Relaxed structures from a DFT study of antisite disorder in WSi2 (I4/mmm); long-range order parameter 0.76, where 1 is ordered and 0 random

They can include metastable forms, forms that only their symmetry keeps from distorting, and reference structures, such as a clean host or a free molecule. Many lattices were held, and may come from another functional. Learned potentials proposed many of the starting structures, and made any amorphous part.

A periodic cell (126 Si and 63 W atoms), relaxed in PBEsol with the lattice free:
189
Lattice="-11.2276 4.9124 3.9385 6.3987 9.7093 7.9679 1.5334 8.1002 -11.9099" pbc="T T T"
Si -4.847 11.335 -9.263
Si 1.639 8.069 -9.239
Si -1.668 11.437 -9.197
Si 1.546 11.374 -9.208
W -0.043 6.508 -7.972
Si -0.228 9.421 -8.046
W -3.239 9.695 -7.972
W -6.47 12.973 -7.958
W 3.177 12.921 -7.88
W -9.666 13.028 -7.943
Si -1.612 11.284 -6.696
Si -8.057 11.393 -6.676
Si -4.793 11.42 -6.676
Si -1.735 8 -6.646
Si 1.629 8.094 -6.62
Si 1.535 11.358 -6.641
Si -4.852 14.574 -6.621
Si 1.424 14.475 -6.511
Si -3.262 6.453 -5.368
Si 0.034 9.615 -5.395
Si -6.454 9.748 -5.391
Si -0.051 6.479 -5.305
Si -3.246 9.669 -5.35
Si 3.233 9.807 -5.285
Si -6.471 13.03 -5.313
Si -0.21 12.963 -5.264
Si 3.113 12.965 -5.275
W -2.959 12.97 -5.234
Si 3.127 16.216 -5.166
Si 6.401 16.164 -5.235
W -4.871 8.077 -4.157
W -4.854 11.377 -4.173
W -1.595 11.049 -4.071
Si -1.863 17.642 -4.106
W -1.615 4.857 -4.025
W 1.559 4.893 -3.987
W -1.681 8.01 -4.027
W 1.501 11.35 -4.012
W -8.009 11.361 -4.007
W 1.483 14.546 -3.996
W 4.727 14.617 -3.994
W -8.047 14.66 -3.987
W -4.863 14.691 -4.01
W -1.779 14.993 -4.02
Si 1.921 7.928 -3.934
W 4.74 11.443 -3.946
W 4.769 17.779 -3.899
Si 0.088 3.146 -2.786
Si 0.053 9.577 -2.798
Si -0.334 12.999 -2.776
Si -3.259 6.354 -2.676
Si -0.112 6.421 -2.673
Si -6.34 9.729 -2.687
Si -9.671 9.802 -2.714
Si 3.158 9.88 -2.662
W -3.523 9.799 -2.619
W -6.195 12.981 -2.617
Si 3.049 13.027 -2.609
Si 2.985 16.057 -2.588
Si -6.447 16.248 -2.638
Si 0.003 16.236 -2.635
Si 6.349 16.189 -2.629
Si -3.432 16.267 -2.613
Si 3.148 19.475 -2.593
W -3.113 12.79 -2.377
Si -1.598 10.969 -1.488
Si -1.693 8.098 -1.377
Si 1.629 8.07 -1.383
Si -8.191 8.184 -1.375
Si -7.915 11.275 -1.408
Si -1.727 14.709 -1.391
Si 4.641 17.703 -1.375
Si -1.65 17.844 -1.386
Si 1.603 17.864 -1.385
Si -1.645 4.766 -1.324
Si 1.542 4.88 -1.286
Si 4.76 11.371 -1.341
Si 1.406 11.564 -1.347
Si -4.689 14.546 -1.251
Si 4.71 14.582 -1.331
Si -4.905 17.93 -1.344
W -5.242 5.442 -1.179
Si -4.818 7.985 -1.249
Si -4.865 11.391 -1.209
W 0.863 14.406 -1.034
W 0.038 9.675 -0.152
W -0.032 6.466 -0.077
W 3.236 9.694 -0.142
W -6.438 9.653 0.009
W 3.23 12.928 0.028
W -6.586 13.021 0.036
W 6.347 13.018 -0.009
W 3.144 16.191 -0.021
W -3.335 16.371 -0.012
W -0.056 19.417 -0.042
W -3.263 19.495 -0.021
W 0.04 3.266 0.074
W -3.096 6.5 0.116
W -3.189 9.632 0.091
Si -2.928 12.468 0.129
Si -0.041 16.467 0.051
W -3.23 3.359 0.214
Si -6.748 6.844 0.217
Si -0.481 13.076 0.492
Si 1.518 8.17 1.077
Si 1.648 11.263 1.092
Si -4.907 14.676 1.249
Si -1.602 1.634 1.254
Si -4.823 4.949 1.326
Si 1.659 4.878 1.349
Si -7.974 11.259 1.34
Si -4.883 11.314 1.3
Si 4.742 11.313 1.284
Si 1.658 14.535 1.27
Si 4.766 14.57 1.335
Si -1.958 14.712 1.33
Si -4.918 17.939 1.302
Si -1.758 17.937 1.304
Si 1.598 17.852 1.293
Si -7.942 4.759 1.368
Si -1.561 4.908 1.389
Si -4.757 8.117 1.376
Si -1.467 8.153 1.38
Si -8.2 8.283 1.378
Si -1.434 10.999 1.455
Si 3.171 9.625 2.54
Si -0.181 16.213 2.544
Si 6.364 12.944 2.638
Si -6.433 13.004 2.602
Si -3.286 19.514 2.635
Si -9.612 6.512 2.667
Si -6.402 6.549 2.707
Si -3.157 6.534 2.681
Si 0.069 6.5 2.66
Si -6.426 9.738 2.659
Si -3.202 9.718 2.679
Si -3.263 13.008 2.658
Si 3.202 13.015 2.674
Si -3.343 16.316 2.657
W 2.699 6.966 2.808
Si 0.14 12.662 2.785
W 0.565 9.976 2.895
W 1.381 14.694 3.745
W -8.025 8.156 3.943
W 4.775 11.259 3.878
W -8.056 11.383 3.897
W -4.82 11.396 3.944
W -4.878 14.615 3.897
W -1.748 14.646 3.927
W -1.673 17.895 3.932
W -4.814 4.936 3.951
W -1.569 4.916 3.988
W -1.573 8.119 4.006
W -4.835 8.185 3.969
W -1.711 11.422 4.021
Si 2.154 11.119 4.243
Si 1.204 8.105 4.377
Si -0.126 16.276 5.064
Si -3.244 9.763 5.246
Si -6.47 12.967 5.221
Si -3.294 16.224 5.228
Si 3.271 6.451 5.28
Si -9.601 6.552 5.277
Si -3.22 6.628 5.268
Si -6.534 9.889 5.303
Si -0.151 9.931 5.318
Si -3.242 13.042 5.278
Si 0.037 13.068 5.283
W 2.803 13.181 5.327
Si 3.465 9.636 5.46
Si -4.972 8.148 6.494
W 4.583 11.694 6.545
Si -4.879 14.615 6.526
Si -1.51 8.136 6.621
Si -8.006 8.18 6.594
Si -4.855 11.437 6.596
Si -1.437 14.557 6.564
Si -1.645 11.449 6.66
Si 1.775 11.358 6.75
W -6.404 9.815 7.901
W 0.04 9.801 7.897
W -6.37 13.016 7.94
W -3.254 13.076 7.928
Si -3.084 15.809 7.919
W 0.029 12.929 8.011
Si -4.791 11.412 9.222
Si -1.64 11.391 9.214
Si -4.934 14.663 9.299
Si -3.217 13.018 10.589

A periodic cell (126 Si and 63 W atoms), relaxed in PBEsol with the lattice free:
189
Lattice="-11.5628 4.827 3.9848 6.5192 9.4817 7.9255 -1.6763 7.9158 -11.8679" pbc="T T T"
Si -1.666 7.91 -9.156
Si -8.188 10.897 -8.888
Si -3.668 9.761 -8.065
W 0.018 9.484 -7.951
W -6.234 9.502 -7.939
W -6.619 12.695 -7.872
W -3.351 12.681 -7.879
W -9.765 12.661 -7.838
Si -1.704 11.038 -6.777
Si -4.744 7.938 -6.559
W -2.15 8.451 -6.614
Si -11.653 11.181 -6.571
Si -5.06 11.311 -6.493
Si -11.531 14.208 -6.524
W -8.167 10.519 -6.088
Si 0.219 12.752 -5.428
Si -0.118 6.335 -5.317
Si 0.066 9.299 -5.328
Si -6.162 9.476 -5.261
Si -3.011 15.648 -5.348
Si -3.183 6.33 -5.248
Si -10.224 9.578 -5.245
Si -9.784 12.524 -5.232
Si -6.819 12.649 -5.21
Si -3.44 12.864 -5.23
Si -2.885 10.063 -4.81
Si -1.448 13.821 -4.053
W 1.541 11.034 -3.988
W -1.656 4.732 -3.941
W -4.888 7.897 -3.87
W -1.643 7.913 -3.904
W -8.203 7.984 -3.926
W -11.672 11.142 -3.915
W -4.932 11.247 -3.854
W -8.335 14.346 -3.938
W 1.639 14.269 -3.906
W -5.06 14.518 -3.949
Si -1.109 11.306 -3.788
W 4.666 17.388 -3.825
Si -8.186 10.676 -3.663
Si -4.73 17.182 -3.586
Si -2.07 17.685 -3.587
Si -0.019 6.238 -2.668
Si -9.966 12.665 -2.706
Si 3.164 12.691 -2.658
Si -6.664 12.786 -2.673
W -0.613 15.816 -2.711
Si -9.974 15.895 -2.654
Si -3.242 6.285 -2.611
Si -6.492 6.409 -2.62
Si -10.068 9.437 -2.597
Si -6.471 9.42 -2.561
Si -0.028 9.43 -2.624
Si -3.361 12.82 -2.646
Si 3.209 15.773 -2.579
Si -6.863 15.997 -2.649
Si 0.051 18.908 -2.6
Si -3.371 9.466 -2.546
Si 0.189 12.832 -2.521
Si -3.177 15.621 -2.494
Si -1.55 4.626 -1.357
Si -8.273 7.857 -1.369
Si 1.486 7.929 -1.363
Si -5.262 14.462 -1.362
Si 1.423 17.168 -1.447
Si -8.462 17.621 -1.365
Si -4.897 4.714 -1.305
Si -4.916 7.892 -1.255
Si -1.666 7.897 -1.307
Si 1.604 11.035 -1.327
Si -8.315 11.07 -1.252
Si -5.03 11.098 -1.253
Si -8.382 14.302 -1.331
Si 1.554 14.376 -1.283
Si -1.64 11.094 -1.231
Si -5.107 17.427 -1.194
Si -1.651 14.209 -1.085
Si -1.716 17.461 -1.028
Si -9.6 6.09 -0.092
Si -3.887 12.992 -0.144
W 0.006 3.103 0.02
W -3.291 3.164 0.009
W -6.547 6.302 0.037
W -3.285 6.324 0.022
W 0.016 6.291 -0.029
W 3.141 9.378 -0.039
W -6.637 9.491 0.005
W -3.314 9.507 -0.005
W -0.025 9.466 -0.022
W -9.949 9.555 -0.032
W 0.069 12.63 -0.014
W 3.188 12.645 -0.007
W -9.929 12.658 -0.002
W -6.774 12.685 -0.049
W 3.256 15.756 0.029
W -6.843 15.934 -0.009
W -6.72 19.044 0.006
W -3.616 18.987 0.009
W -3.462 15.813 0.109
W -0.001 15.89 0.157
Si 1.659 4.678 1.246
W -11.164 7.482 1.213
Si -1.934 11.41 1.235
Si -1.677 1.605 1.329
Si -4.97 4.723 1.313
Si -1.635 4.759 1.293
Si -8.337 7.896 1.301
Si -1.688 7.934 1.289
Si -4.96 7.96 1.324
Si -8.299 11.032 1.338
Si 1.602 11.045 1.303
Si -4.943 11.13 1.323
Si -8.386 14.255 1.309
Si -5.458 14.371 1.341
Si -7.947 4.6 1.381
Si 1.447 7.989 1.449
Si -1.388 14.214 1.389
Si 4.878 14.188 1.352
Si 1.637 14.264 1.362
Si -5.109 17.401 1.384
Si -1.706 17.442 1.408
W -3.445 13.333 2.253
Si -0.286 9.729 2.538
Si 0.083 3.201 2.559
Si -3.38 3.355 2.577
Si -0.036 6.282 2.573
Si -3.325 6.371 2.636
Si -9.984 9.44 2.621
Si 3.216 9.448 2.587
Si -6.615 9.513 2.646
Si -6.724 12.595 2.606
Si 0.044 12.624 2.63
Si 3.215 12.672 2.641
Si -6.855 15.932 2.641
Si -6.569 6.364 2.663
Si -3.346 9.543 2.702
Si 0.042 15.895 2.683
Si -6.737 19.032 2.685
Si 3.094 6.486 2.79
Si -3.385 15.843 2.788
Si -9.882 6.224 2.891
W -1.58 7.93 3.839
W -1.86 11.24 3.807
W 1.641 4.7 3.874
W -4.997 7.938 3.91
W 1.633 11.03 3.905
W -5.005 11.115 3.911
W 4.723 11.073 3.909
W -5.434 14.34 3.904
W -8.228 7.91 3.952
W 1.663 14.217 3.995
W -1.341 14.26 3.97
W -5.115 17.401 4
Si -8.618 11.445 4.134
Si 1.02 8.578 4.255
Si -3.451 12.912 4.815
Si 0.132 6.387 5.092
Si 3.302 9.474 5.237
Si -6.736 9.64 5.17
Si -6.569 6.399 5.298
Si -3.369 6.456 5.265
W 2.733 6.992 5.26
Si 0 12.545 5.27
Si -6.637 12.632 5.259
Si 3.229 12.655 5.274
Si -6.855 15.907 5.28
W -3.348 15.315 5.366
W -3.231 9.149 5.783
W -0.444 10.003 5.86
Si -2.419 11.351 6.395
Si 4.948 7.825 6.532
Si -4.972 11.017 6.541
Si -1.402 14.166 6.529
Si -5.305 14.369 6.492
Si -8.297 7.973 6.566
Si -5.275 8.132 6.591
Si 1.75 10.95 6.581
Si 4.853 11.126 6.594
Si -4.981 17.232 6.612
Si 1.286 8.361 6.802
W -6.579 12.734 7.833
W 3.392 9.46 7.882
W -6.804 9.636 7.918
W 0.016 12.525 7.937
W -3.372 13.006 7.928
Si -5.007 11.197 9.206
Si -5.113 14.422 9.194
Si -1.861 11.364 9.36
W -3.423 13.056 10.591

A periodic cell (126 Si and 63 W atoms), relaxed in PBEsol with the lattice free:
189
Lattice="-4.8668 -4.8119 11.9072 -9.7273 9.7179 0.0413 -6.422 -9.6891 -7.9376" pbc="T T T"
Si -10.095 -6.047 -7.683
W -14.901 -1.011 -6.713
Si -8.242 -7.66 -6.607
Si -11.527 -4.391 -6.566
Si -6.371 -6.372 -5.251
Si -9.797 -3.041 -5.293
Si -9.796 -6.216 -5.202
Si -13.077 -0.215 -5.16
Si -13.097 -2.941 -5.123
Si -16.351 0.06 -4.926
W -8.124 -7.686 -3.972
W -14.379 -4.904 -3.96
W -4.802 -4.786 -3.951
W -11.355 -4.64 -3.971
W -11.648 1.5 -3.996
W -8.077 -4.692 -3.943
W -8.11 -1.558 -3.942
W -11.382 -1.552 -3.762
W -14.684 1.724 -3.76
W -14.705 -1.564 -3.655
Si -9.583 -9.68 -2.698
Si -12.763 -6.5 -2.68
Si -16.074 -3.525 -2.659
Si -6.442 -3.165 -2.71
Si -9.703 0.118 -2.702
W -9.806 2.816 -2.742
W -10.043 -6.523 -2.633
Si -6.434 -6.231 -2.609
Si -9.715 -3.13 -2.601
Si -12.976 3.244 -2.577
Si -12.957 -3.149 -2.532
Si -6.522 -0.087 -2.523
Si -13.109 0.055 -2.516
W -7.079 -9.706 -2.444
Si -14.32 -5 -1.372
Si -8.311 -4.887 -1.375
Si -4.565 -4.696 -1.389
Si -4.494 -1.603 -1.378
Si -8.189 4.56 -1.414
Si -8.056 -7.727 -1.262
Si -8.197 -1.528 -1.287
Si -8.019 1.728 -1.298
Si -14.855 1.808 -1.289
Si -11.247 4.707 -1.346
Si -11.229 -8.148 -1.183
Si -11.281 -4.719 -1.228
Si -14.709 -1.571 -1.155
Si -1.338 -1.626 -1.246
Si -11.345 -1.508 -1.194
Si -11.36 1.558 -1.188
Si -4.744 1.451 -1.114
Si -17.525 -1.884 -1.011
Si -6.535 -3.454 -0.291
Si -15.789 -3.643 -0.134
W -2.88 -3.256 -0.076
Si -7.021 6.502 -0.106
W -9.652 -12.879 0.005
W -12.797 -9.635 -0.003
W -9.546 -9.641 0.014
W -12.841 -6.445 0.042
W -6.684 0.114 0.002
W -2.794 0.081 -0.041
W -6.324 3.276 -0.01
W -9.568 6.227 0.018
W -16.101 -6.458 0.064
W -9.678 -6.392 0.139
W -6.423 -6.152 0.088
W -12.925 -3.203 0.082
W -9.731 -3.146 0.051
W -9.705 0.034 0.066
Si -13.357 0.415 0.076
W -12.924 3.197 0.102
W -9.67 3.192 0.106
W -16.093 0.187 0.237
W -5.103 -1.689 1.017
Si -11.234 -11.209 1.318
Si -14.428 -8.12 1.334
Si -17.728 -4.74 1.251
Si -4.448 -4.746 1.257
Si -11.312 -1.548 1.336
Si -4.757 1.154 1.347
Si -11.226 4.813 1.344
Si -10.998 8.042 1.347
Si -11.217 -8.066 1.363
Si -8.033 -7.959 1.396
Si -14.376 -4.923 1.405
Si -11.307 -4.796 1.387
Si -8.308 -4.737 1.436
Si -7.942 -1.725 1.385
Si -14.614 -1.602 1.411
Si -17.715 -1.503 1.437
Si -11.247 1.615 1.39
Si -8.076 1.643 1.403
Si -8.057 4.699 1.397
Si -14.701 1.907 1.478
W -6.297 -3.639 2.282
Si -3.36 -2.817 2.407
Si -16.016 -6.472 2.645
Si -19.436 -3.025 2.617
W -2.801 -0.128 2.629
Si -6.366 3.19 2.617
Si -9.472 6.501 2.645
Si -12.854 -9.684 2.666
Si -9.639 -9.603 2.66
Si -12.848 -6.471 2.673
Si -9.682 -6.409 2.742
Si -16.124 -3.182 2.71
Si -12.898 -3.187 2.696
Si -9.736 -3.143 2.719
Si -6.488 -0.098 2.672
Si -12.941 0.027 2.709
Si -9.626 -0.013 2.684
Si -12.886 3.172 2.742
Si -6.456 -6.326 2.753
Si -16.159 0.092 2.79
Si -9.663 3.216 2.756
Si -18.042 -4.779 3.672
Si -11.822 5.203 3.739
W -4.847 1.495 3.838
Si -11.543 -13.936 3.871
W -14.438 -4.844 3.938
W -11.205 -11.205 4.022
W -14.431 -8.119 3.963
W -11.279 -8.026 4.004
W -8.045 -8.006 4.045
W -11.311 -4.824 4.003
W -14.505 -1.6 4.011
W -8.079 -1.624 4.024
W -17.837 -1.464 4.011
W -11.3 -1.548 3.989
W -11.266 1.6 4.031
W -7.993 1.623 4.014
W -14.511 1.657 4.016
W -4.727 -4.877 4.084
W -8.144 -4.818 4.103
W -4.846 -1.582 4.054
W -11.286 7.666 4.068
W -16.743 -6.48 4.993
W -16.518 -3.475 5.223
Si -6.43 -3.208 5.205
Si -12.836 -9.562 5.341
Si -9.665 -9.605 5.334
Si -12.969 -6.445 5.285
Si -9.676 -6.415 5.339
Si -6.413 -6.426 5.275
Si -12.909 -3.207 5.314
Si -9.698 -3.201 5.302
Si -16.147 -0.032 5.333
Si -12.908 -0.031 5.315
Si -9.619 0.028 5.305
Si -6.426 0 5.295
Si -9.676 3.233 5.278
Si -19.367 -3.235 5.44
Si -3.322 -3.154 5.38
Si -12.865 3.22 5.369
Si -14.848 -5.007 6.478
Si -11.474 -4.957 6.533
Si -11.298 -7.994 6.64
Si -4.772 -4.728 6.621
Si -14.661 -1.882 6.571
Si -17.859 -1.552 6.648
Si -11.269 -1.495 6.605
Si -7.968 -1.53 6.636
Si -4.792 -1.534 6.629
Si -14.443 1.444 6.574
Si -8.019 1.639 6.641
Si -11.37 4.801 6.632
Si -8.105 -8.041 6.655
Si -8.046 -4.772 6.662
Si -11.282 1.612 6.656
Si -5.944 -6.575 7.633
Si -10.027 -3.601 7.811
W -12.644 -3.152 7.93
W -16.111 -0.174 7.885
W -9.766 -6.348 7.966
W -6.379 -3.159 7.954
W -12.854 0.041 7.97
W -9.635 0.052 7.962
W -13.003 3.258 8.024
Si -8.55 -2.053 8.949
W -7.509 -7.723 9.057
Si -7.701 -5.103 9.175
Si -4.869 -4.681 9.294
Si -11.243 -1.527 9.27
Si -14.575 1.472 9.279
Si -11.371 1.658 9.255
Si -6.836 -2.641 10.591
Si -9.823 0.242 10.56
Si -13.416 3.316 10.593
